Relaxed structures from a DFT study of Co(tmeda) adsorbed on Si-terminated CoSi2(111) precovered with 2.7 Co per nm²

They can include metastable forms and reference structures, such as a clean host or a free molecule. Learned potentials proposed many of the starting structures, and made any amorphous part.

A slab (C6Co40H16N2Si72, net moment 0.7 μB), relaxed in rev-vdW-DF2 with the first 54 atoms held:
136
Lattice="11.3475 0 0 -5.6737 9.8272 0 0 0 30" pbc="T T F"
Si 0 2.184 6
Si 3.783 2.184 6
Si 7.565 2.184 6
Si -1.891 5.46 6
Si 1.891 5.46 6
Si 5.674 5.46 6
Si -3.782 8.735 6
Si 0 8.735 6
Si 3.783 8.735 6
Co 1.891 1.092 6.772
Co 5.674 1.092 6.772
Co 9.456 1.092 6.772
Co 0 4.368 6.772
Co 3.783 4.368 6.772
Co 7.565 4.368 6.772
Co -1.891 7.643 6.772
Co 1.891 7.643 6.772
Co 5.674 7.643 6.772
Si 0 0 7.544
Si 3.783 0 7.544
Si 7.565 0 7.544
Si -1.891 3.276 7.544
Si 1.891 3.276 7.544
Si 5.674 3.276 7.544
Si -3.783 6.552 7.544
Si 0 6.552 7.544
Si 3.783 6.552 7.544
Si 1.891 1.092 9.088
Si 5.674 1.092 9.088
Si 9.456 1.092 9.088
Si 0 4.368 9.088
Si 3.783 4.368 9.088
Si 7.565 4.368 9.088
Si -1.891 7.643 9.088
Si 1.891 7.643 9.088
Si 5.674 7.643 9.088
Co 0 0 9.861
Co 3.783 0 9.861
Co 7.565 0 9.861
Co -1.891 3.276 9.861
Co 1.891 3.276 9.861
Co 5.674 3.276 9.861
Co -3.783 6.552 9.861
Co 0 6.552 9.861
Co 3.783 6.552 9.861
Si 0 2.184 10.633
Si 3.783 2.184 10.633
Si 7.565 2.184 10.633
Si -1.891 5.46 10.633
Si 1.891 5.46 10.633
Si 5.674 5.46 10.633
Si -3.782 8.735 10.633
Si 0 8.735 10.633
Si 3.783 8.735 10.633
Si -1.864 3.267 12.191
Si 1.914 3.267 12.185
Si 5.7 3.262 12.177
Si -3.754 6.536 12.184
Si 0.024 6.537 12.187
Si 3.802 6.535 12.192
Si -5.649 9.82 12.184
Si -1.864 9.817 12.169
Si 1.913 9.817 12.178
Co 3.803 2.172 12.943
Co 5.699 5.442 12.937
Co -3.75 8.731 12.934
Co 0.018 8.724 12.943
Co 3.8 8.732 12.933
Co 0.028 2.176 12.959
Co 7.586 2.173 12.957
Co 1.903 5.444 12.954
Co -1.866 5.453 12.962
Si 1.896 1.093 13.746
Si 5.694 1.084 13.737
Si 9.486 1.083 13.734
Si 0.011 4.354 13.749
Si 3.802 4.372 13.742
Si 7.588 4.368 13.739
Si -1.871 7.617 13.748
Si 1.922 7.63 13.738
Si 5.678 7.629 13.714
Si 3.816 2.138 15.16
Si 7.521 2.142 15.206
Si 5.703 5.445 15.248
Si -3.751 8.729 15.153
Si 3.803 8.734 15.243
Si -0.005 8.755 15.162
Si 0.042 2.153 15.276
Si -1.88 5.477 15.282
Si 1.921 5.452 15.264
Co 9.478 1.08 16.04
Co 7.583 4.356 16.049
Co 5.682 7.625 16.018
Co 1.925 1.069 16.085
Co 5.669 1.071 16.085
Co 0.013 4.351 16.078
Co 3.821 4.366 16.067
Co -1.879 7.645 16.09
Co 1.932 7.639 16.06
Si 3.808 6.544 16.638
Si -1.829 3.288 16.8
Si 1.861 3.314 16.82
Si 0.038 6.478 16.817
Si 7.557 6.498 16.776
Si 5.648 9.818 16.754
Si 5.726 3.306 16.914
Si 1.955 9.823 16.892
Si -1.871 9.816 17.172
Co 3.764 2.247 17.353
Co -3.822 8.694 17.367
Co 0.061 8.658 17.351
Co 7.674 2.216 17.517
H 9.192 0.205 19.024
N 7.68 2.325 19.602
H 6.41 4.027 19.615
H 8.153 4.399 19.55
H 2.874 7.945 19.576
H 9.743 2.664 19.74
H 5.646 1.788 19.765
H 6.788 0.422 19.935
C 9.489 0.547 20.027
H 10.607 0.552 20.022
C 7.399 3.733 19.99
C 6.612 1.474 20.184
C 9.014 1.983 20.204
H 4.491 7.772 20.327
C 3.431 8.058 20.518
N 3.303 9.425 21.012
H 7.414 3.83 21.092
H 6.599 1.58 21.285
H 8.966 2.235 21.282
H 3.013 7.357 21.255
H 5.055 9.356 22.239
C 3.962 9.566 22.302
H 9.509 0.756 22.697
H 3.517 8.867 23.023

A slab (C6Co40H16N2Si72), relaxed in rev-vdW-DF2 with the first 54 atoms held:
136
Lattice="11.3475 0 0 -5.6737 9.8272 0 0 0 30" pbc="T T F"
Si 0 2.184 6
Si 3.783 2.184 6
Si 7.565 2.184 6
Si -1.891 5.46 6
Si 1.891 5.46 6
Si 5.674 5.46 6
Si -3.782 8.735 6
Si 0 8.735 6
Si 3.783 8.735 6
Co 1.891 1.092 6.772
Co 5.674 1.092 6.772
Co 9.456 1.092 6.772
Co 0 4.368 6.772
Co 3.783 4.368 6.772
Co 7.565 4.368 6.772
Co -1.891 7.643 6.772
Co 1.891 7.643 6.772
Co 5.674 7.643 6.772
Si 0 0 7.544
Si 3.783 0 7.544
Si 7.565 0 7.544
Si -1.891 3.276 7.544
Si 1.891 3.276 7.544
Si 5.674 3.276 7.544
Si -3.783 6.552 7.544
Si 0 6.552 7.544
Si 3.783 6.552 7.544
Si 1.891 1.092 9.088
Si 5.674 1.092 9.088
Si 9.456 1.092 9.088
Si 0 4.368 9.088
Si 3.783 4.368 9.088
Si 7.565 4.368 9.088
Si -1.891 7.643 9.088
Si 1.891 7.643 9.088
Si 5.674 7.643 9.088
Co 0 0 9.861
Co 3.783 0 9.861
Co 7.565 0 9.861
Co -1.891 3.276 9.861
Co 1.891 3.276 9.861
Co 5.674 3.276 9.861
Co -3.783 6.552 9.861
Co 0 6.552 9.861
Co 3.783 6.552 9.861
Si 0 2.184 10.633
Si 3.783 2.184 10.633
Si 7.565 2.184 10.633
Si -1.891 5.46 10.633
Si 1.891 5.46 10.633
Si 5.674 5.46 10.633
Si -3.782 8.735 10.633
Si 0 8.735 10.633
Si 3.783 8.735 10.633
Si -1.874 3.267 12.191
Si 1.912 3.259 12.178
Si 5.701 3.259 12.183
Si -3.76 6.531 12.188
Si 0.02 6.537 12.185
Si 3.808 6.535 12.192
Si -5.651 9.815 12.178
Si -1.87 9.813 12.169
Si 1.911 9.823 12.184
Co 3.805 2.169 12.939
Co 1.904 5.439 12.939
Co 5.699 5.433 12.948
Co -3.757 8.722 12.946
Co 0.014 8.73 12.932
Co 3.796 8.735 12.93
Co 0.018 2.174 12.96
Co 7.581 2.176 12.967
Co -1.87 5.453 12.963
Si 1.911 1.072 13.732
Si 5.707 1.092 13.747
Si 9.464 1.082 13.745
Si 0.012 4.367 13.742
Si 3.795 4.369 13.735
Si -1.878 7.623 13.745
Si 1.92 7.624 13.715
Si 5.679 7.631 13.705
Si 7.592 4.359 13.75
Si 0.019 8.736 15.147
Si 0.087 2.137 15.198
Si 3.798 2.136 15.151
Si 1.906 5.441 15.25
Si -3.754 8.741 15.199
Si 3.795 8.736 15.238
Si 7.566 2.148 15.285
Si 5.691 5.441 15.258
Si -1.854 5.478 15.281
Co 1.926 7.618 16.024
Co 5.681 7.639 16
Co 1.951 1.045 16.072
Co 5.688 1.071 16.095
Co 9.472 1.078 16.064
Co 7.607 4.348 16.086
Co 0.025 4.356 16.057
Co 3.791 4.363 16.062
Co -1.874 7.668 16.078
Si 3.809 6.547 16.623
Si 7.576 6.51 16.733
Si 5.741 3.321 16.823
Si 9.439 3.293 16.835
Si 0.036 6.5 16.78
Si 1.96 9.809 16.78
Si 5.672 9.803 16.819
Si 1.892 3.294 16.869
Si -1.898 9.795 17.222
Co 3.84 2.224 17.336
Co 0.063 8.694 17.349
Co -0.051 2.192 17.479
Co -3.822 8.639 17.535
H 5.474 7.142 19.222
H 1.95 1.176 19.385
H 5.27 9.494 19.39
H 7.043 6.358 19.54
N 0.133 2.196 19.567
H 1.733 3.588 19.646
H 0.104 4.315 19.578
N -4.266 8.48 19.587
H 9.616 1.182 19.807
C 6.387 7.189 19.831
H 9.547 2.947 19.932
C 1.069 1.131 20.047
C 0.698 3.497 20.005
H -2.377 7.669 20.05
C -5.199 9.549 20.051
C 10.142 2.062 20.193
H -2.483 9.427 20.262
C -3.025 8.484 20.397
H 6.129 7.097 20.904
H 1.391 1.396 21.073
H 0.691 3.56 21.111
H 5.812 9.287 21.075
H -1.113 1.998 21.295
H -3.264 8.34 21.469

A slab (C6Co40H16N2Si72), relaxed in rev-vdW-DF2 with the first 54 atoms held:
136
Lattice="11.3475 0 0 -5.6737 9.8272 0 0 0 30" pbc="T T F"
Si 0 2.184 6
Si 3.783 2.184 6
Si 7.565 2.184 6
Si -1.891 5.46 6
Si 1.891 5.46 6
Si 5.674 5.46 6
Si -3.782 8.735 6
Si 0 8.735 6
Si 3.783 8.735 6
Co 1.891 1.092 6.772
Co 5.674 1.092 6.772
Co 9.456 1.092 6.772
Co 0 4.368 6.772
Co 3.783 4.368 6.772
Co 7.565 4.368 6.772
Co -1.891 7.643 6.772
Co 1.891 7.643 6.772
Co 5.674 7.643 6.772
Si 0 0 7.544
Si 3.783 0 7.544
Si 7.565 0 7.544
Si -1.891 3.276 7.544
Si 1.891 3.276 7.544
Si 5.674 3.276 7.544
Si -3.783 6.552 7.544
Si 0 6.552 7.544
Si 3.783 6.552 7.544
Si 1.891 1.092 9.088
Si 5.674 1.092 9.088
Si 9.456 1.092 9.088
Si 0 4.368 9.088
Si 3.783 4.368 9.088
Si 7.565 4.368 9.088
Si -1.891 7.643 9.088
Si 1.891 7.643 9.088
Si 5.674 7.643 9.088
Co 0 0 9.861
Co 3.783 0 9.861
Co 7.565 0 9.861
Co -1.891 3.276 9.861
Co 1.891 3.276 9.861
Co 5.674 3.276 9.861
Co -3.783 6.552 9.861
Co 0 6.552 9.861
Co 3.783 6.552 9.861
Si 0 2.184 10.633
Si 3.783 2.184 10.633
Si 7.565 2.184 10.633
Si -1.891 5.46 10.633
Si 1.891 5.46 10.633
Si 5.674 5.46 10.633
Si -3.782 8.735 10.633
Si 0 8.735 10.633
Si 3.783 8.735 10.633
Si -1.875 3.265 12.192
Si 1.913 3.266 12.175
Si 5.694 3.265 12.183
Si -3.758 6.527 12.193
Si 0.014 6.534 12.184
Si 3.809 6.53 12.191
Si -5.645 9.822 12.178
Si -1.875 9.819 12.167
Si 1.91 9.817 12.182
Co 3.801 2.175 12.939
Co 1.899 5.443 12.937
Co -3.756 8.726 12.945
Co 0.002 8.729 12.929
Co 3.81 8.73 12.923
Co 0.023 2.183 12.959
Co 7.572 2.175 12.953
Co -1.866 5.442 12.979
Co 5.696 5.434 12.964
Si 1.906 1.089 13.737
Si 5.698 1.091 13.743
Si 9.463 1.086 13.717
Si 3.785 4.368 13.749
Si 1.917 7.632 13.697
Si 5.684 7.627 13.726
Si 0.02 4.361 13.774
Si 7.59 4.352 13.753
Si -1.879 7.609 13.751
Si 0.001 8.729 15.146
Si 0.076 2.138 15.215
Si 3.786 2.143 15.157
Si 1.899 5.46 15.242
Si 3.808 8.735 15.226
Si -3.727 8.774 15.164
Si 7.556 2.142 15.266
Si -1.836 5.45 15.3
Si 5.668 5.423 15.274
Co 9.466 1.076 16.011
Co 1.929 7.641 15.991
Co 5.687 7.62 16.042
Co 1.932 1.079 16.08
Co 5.679 1.065 16.083
Co 0.099 4.335 16.129
Co 7.592 4.34 16.083
Co 3.72 4.351 16.099
Co -1.868 7.624 16.091
Si 3.8 6.552 16.591
Si -1.884 3.277 16.742
Si 0.051 6.512 16.749
Si 5.715 3.297 16.788
Si 7.56 6.469 16.823
Si 1.968 9.82 16.776
Si 5.651 9.811 16.792
Si -1.862 9.794 17.171
Co 3.797 2.224 17.338
Co -3.806 8.652 17.35
Si 1.875 3.443 17.386
Co 0.091 8.693 17.352
Co -0.056 2.19 17.518
H 3.086 6.01 19.056
H 1.314 6.169 19.169
H 4.221 9.774 19.287
H 8.733 1.981 19.356
N -0.52 1.829 19.562
H 4.161 4.053 19.641
N 2.07 4.228 19.55
C 2.197 5.694 19.618
H -1.816 3.527 19.711
H 0.009 4.343 19.742
H -5.38 9.695 19.655
C 10.701 0.387 19.888
C 9.534 2.455 19.938
H 3.301 2.539 19.978
C 3.281 3.627 20.141
H 1.469 1.77 20.172
C 0.836 3.855 20.28
C 0.574 2.357 20.419
H 2.295 6.022 20.671
H 10.468 0.263 20.964
H 9.342 2.305 21.019
H 3.332 3.842 21.226
H 0.89 4.309 21.289
H 0.318 2.135 21.476

A slab (C6Co40H16N2Si72, net moment 0.4 μB), relaxed in rev-vdW-DF2 with the first 54 atoms held:
136
Lattice="11.3475 0 0 -5.6737 9.8272 0 0 0 30" pbc="T T F"
Si 0 2.184 6
Si 3.783 2.184 6
Si 7.565 2.184 6
Si -1.891 5.46 6
Si 1.891 5.46 6
Si 5.674 5.46 6
Si -3.782 8.735 6
Si 0 8.735 6
Si 3.783 8.735 6
Co 1.891 1.092 6.772
Co 5.674 1.092 6.772
Co 9.456 1.092 6.772
Co 0 4.368 6.772
Co 3.783 4.368 6.772
Co 7.565 4.368 6.772
Co -1.891 7.643 6.772
Co 1.891 7.643 6.772
Co 5.674 7.643 6.772
Si 0 0 7.544
Si 3.783 0 7.544
Si 7.565 0 7.544
Si -1.891 3.276 7.544
Si 1.891 3.276 7.544
Si 5.674 3.276 7.544
Si -3.783 6.552 7.544
Si 0 6.552 7.544
Si 3.783 6.552 7.544
Si 1.891 1.092 9.088
Si 5.674 1.092 9.088
Si 9.456 1.092 9.088
Si 0 4.368 9.088
Si 3.783 4.368 9.088
Si 7.565 4.368 9.088
Si -1.891 7.643 9.088
Si 1.891 7.643 9.088
Si 5.674 7.643 9.088
Co 0 0 9.861
Co 3.783 0 9.861
Co 7.565 0 9.861
Co -1.891 3.276 9.861
Co 1.891 3.276 9.861
Co 5.674 3.276 9.861
Co -3.783 6.552 9.861
Co 0 6.552 9.861
Co 3.783 6.552 9.861
Si 0 2.184 10.633
Si 3.783 2.184 10.633
Si 7.565 2.184 10.633
Si -1.891 5.46 10.633
Si 1.891 5.46 10.633
Si 5.674 5.46 10.633
Si -3.782 8.735 10.633
Si 0 8.735 10.633
Si 3.783 8.735 10.633
Si 1.911 3.249 12.185
Si 5.704 3.248 12.192
Si -1.87 3.256 12.201
Si -3.761 6.538 12.183
Si 0.018 6.538 12.182
Si 3.81 6.539 12.185
Si -5.65 9.819 12.172
Si -1.876 9.814 12.165
Si 1.911 9.816 12.176
Co 1.907 5.436 12.929
Co 5.702 5.438 12.944
Co -1.875 5.452 12.946
Co -3.762 8.734 12.937
Co 0.005 8.738 12.931
Co 3.807 8.742 12.938
Co 0.019 2.165 12.969
Co 3.798 2.151 12.955
Co 7.593 2.156 12.979
Si 7.586 4.347 13.734
Si 0.01 4.354 13.724
Si 3.801 4.364 13.721
Si -1.878 7.622 13.737
Si 1.904 7.623 13.701
Si 5.688 7.62 13.721
Si 1.883 1.081 13.768
Si 5.711 1.09 13.767
Si 9.482 1.087 13.786
Si 0.014 8.723 15.149
Si 3.777 2.122 15.17
Si 1.908 5.447 15.234
Si -3.756 8.719 15.154
Si 3.784 8.682 15.185
Si 0.039 2.136 15.291
Si 7.599 2.11 15.306
Si -1.872 5.475 15.259
Si 5.703 5.465 15.256
Co 0.019 4.343 16.031
Co 7.584 4.329 16.049
Co 3.811 4.373 16.026
Co 1.893 7.621 16.001
Co 5.691 7.645 16.038
Co 1.856 1.036 16.141
Co 9.545 1.014 16.148
Co 5.712 1.06 16.116
Co -1.875 7.641 16.076
Si -1.868 3.254 16.633
Si 3.784 6.524 16.63
Si 1.888 3.308 16.767
Si 5.725 3.306 16.816
Si 0.017 6.466 16.77
Si 7.586 6.463 16.778
Si 1.947 9.82 16.919
Si -1.885 9.808 17.124
Co 3.814 2.238 17.339
Co -3.835 8.656 17.343
Si -0.004 0.142 17.39
Co 0.044 8.662 17.353
Co 3.826 8.665 17.509
H 2.099 6.688 19.134
H -0.401 2.994 19.152
H 1.794 2.158 19.291
H 4.314 6.028 19.289
H 9.526 1.955 19.377
H 5.649 7.177 19.455
N 3.691 8.037 19.507
N 0.056 0.99 19.597
H 1.588 8.318 19.629
C -0.812 2.169 19.75
H 2.098 0.488 19.811
C 4.641 6.936 19.815
C 2.329 7.525 19.804
C 1.438 1.356 19.953
H 8.863 0.135 20.174
H 6.07 8.927 20.411
C 3.916 9.18 20.437
C 5.332 9.733 20.526
H -0.862 2.479 20.812
H 4.653 6.737 20.904
H 2.274 7.19 20.858
H 1.485 1.693 21.007
H 3.658 8.826 21.456
H 11.129 0.302 21.555

A slab (C6Co40H16N2Si72), relaxed in rev-vdW-DF2 with the first 54 atoms held:
136
Lattice="11.3475 0 0 -5.6737 9.8272 0 0 0 30" pbc="T T F"
Si 0 2.184 6
Si 3.783 2.184 6
Si 7.565 2.184 6
Si -1.891 5.46 6
Si 1.891 5.46 6
Si 5.674 5.46 6
Si -3.782 8.735 6
Si 0 8.735 6
Si 3.783 8.735 6
Co 1.891 1.092 6.772
Co 5.674 1.092 6.772
Co 9.456 1.092 6.772
Co 0 4.368 6.772
Co 3.783 4.368 6.772
Co 7.565 4.368 6.772
Co -1.891 7.643 6.772
Co 1.891 7.643 6.772
Co 5.674 7.643 6.772
Si 0 0 7.544
Si 3.783 0 7.544
Si 7.565 0 7.544
Si -1.891 3.276 7.544
Si 1.891 3.276 7.544
Si 5.674 3.276 7.544
Si -3.783 6.552 7.544
Si 0 6.552 7.544
Si 3.783 6.552 7.544
Si 1.891 1.092 9.088
Si 5.674 1.092 9.088
Si 9.456 1.092 9.088
Si 0 4.368 9.088
Si 3.783 4.368 9.088
Si 7.565 4.368 9.088
Si -1.891 7.643 9.088
Si 1.891 7.643 9.088
Si 5.674 7.643 9.088
Co 0 0 9.861
Co 3.783 0 9.861
Co 7.565 0 9.861
Co -1.891 3.276 9.861
Co 1.891 3.276 9.861
Co 5.674 3.276 9.861
Co -3.783 6.552 9.861
Co 0 6.552 9.861
Co 3.783 6.552 9.861
Si 0 2.184 10.633
Si 3.783 2.184 10.633
Si 7.565 2.184 10.633
Si -1.891 5.46 10.633
Si 1.891 5.46 10.633
Si 5.674 5.46 10.633
Si -3.782 8.735 10.633
Si 0 8.735 10.633
Si 3.783 8.735 10.633
Si -1.868 3.259 12.191
Si 1.912 3.262 12.181
Si 5.702 3.264 12.184
Si -3.755 6.532 12.178
Si 0.012 6.529 12.18
Si 3.807 6.535 12.197
Si -5.652 9.817 12.183
Si -1.87 9.812 12.166
Si 1.919 9.823 12.187
Co 3.803 2.164 12.927
Co 1.89 5.439 12.943
Co -3.764 8.724 12.937
Co 0.019 8.724 12.93
Co 3.806 8.736 12.946
Co 0.027 2.171 12.952
Co 7.583 2.179 12.963
Co -1.877 5.436 12.974
Co 5.713 5.44 12.951
Si 1.896 1.091 13.737
Si 5.706 1.093 13.73
Si 9.476 1.098 13.736
Si 3.798 4.378 13.714
Si -1.876 7.63 13.726
Si 1.923 7.621 13.717
Si 5.678 7.62 13.736
Si 0.017 4.34 13.767
Si 7.581 4.347 13.784
Si 3.801 2.169 15.145
Si -3.724 8.728 15.15
Si -0.019 8.731 15.14
Si -1.876 5.528 15.222
Si 0.065 2.163 15.268
Si 7.557 2.177 15.285
Si 1.877 5.419 15.259
Si 5.731 5.431 15.271
Si 3.815 8.74 15.254
Co 3.801 4.377 16.012
Co 1.929 7.614 16.024
Co 1.943 1.079 16.071
Co 5.671 1.084 16.058
Co 9.488 1.151 16.063
Co -0.015 4.306 16.108
Co 7.626 4.332 16.146
Co 5.695 7.61 16.057
Co -1.874 7.673 16.07
Si 3.802 6.54 16.61
Si 5.702 3.308 16.748
Si 1.98 9.826 16.735
Si 11.307 0.008 16.764
Si 1.891 3.308 16.785
Si 0.045 6.526 16.79
Si 7.561 6.503 16.934
Si 9.421 3.15 17.165
Si -1.865 9.821 17.187
Co -3.844 8.739 17.341
Co 0.107 8.745 17.327
Co 3.802 2.233 17.363
Co -1.841 5.376 17.509
H 7.233 1.505 18.949
H 9.303 0.379 19.025
H -1.375 7.854 19.338
H 7.083 3.209 19.413
H -0.556 1.218 19.527
N 9.055 2.425 19.48
H 0.435 4.755 19.495
H 0.507 6.524 19.468
C 7.602 2.271 19.645
N -1.457 5.751 19.572
C 9.711 1.129 19.713
H -2.981 7.22 19.767
C -0.013 5.664 19.913
C -1.903 7.113 19.954
H 8.06 4.878 20.114
H -0.657 3.325 20.41
C -2.236 4.811 20.427
C -1.752 3.369 20.477
H 7.359 1.957 20.68
H 9.546 0.799 20.758
H 0.124 5.693 21.011
H -1.689 7.296 21.025
H 9.329 2.976 21.481
H -2.179 5.193 21.466
